Relaxed surfaces of MoS2 (P63/mmc)

Miller indices refer to the conventional cell with roughly a = 3.2 Å, c = 13.2 Å. A slab's termination, or an adsorbate's site, needn't be the most stable one. Unless it was free, the lattice is the bulk crystal's, which may come from another functional.

A (0001) slab (2 Mo and 4 S atoms), relaxed in r2SCAN+rVV10:
6
Lattice="3.1763 0 0 -1.5881 2.7507 0 0 0 23.9461" pbc="T T F"
S 1.588 0.917 7.29
Mo 0 0 8.844
S 1.588 0.917 10.398
S 0 1.834 13.548
Mo 0 0 15.102
S 0 1.834 16.656
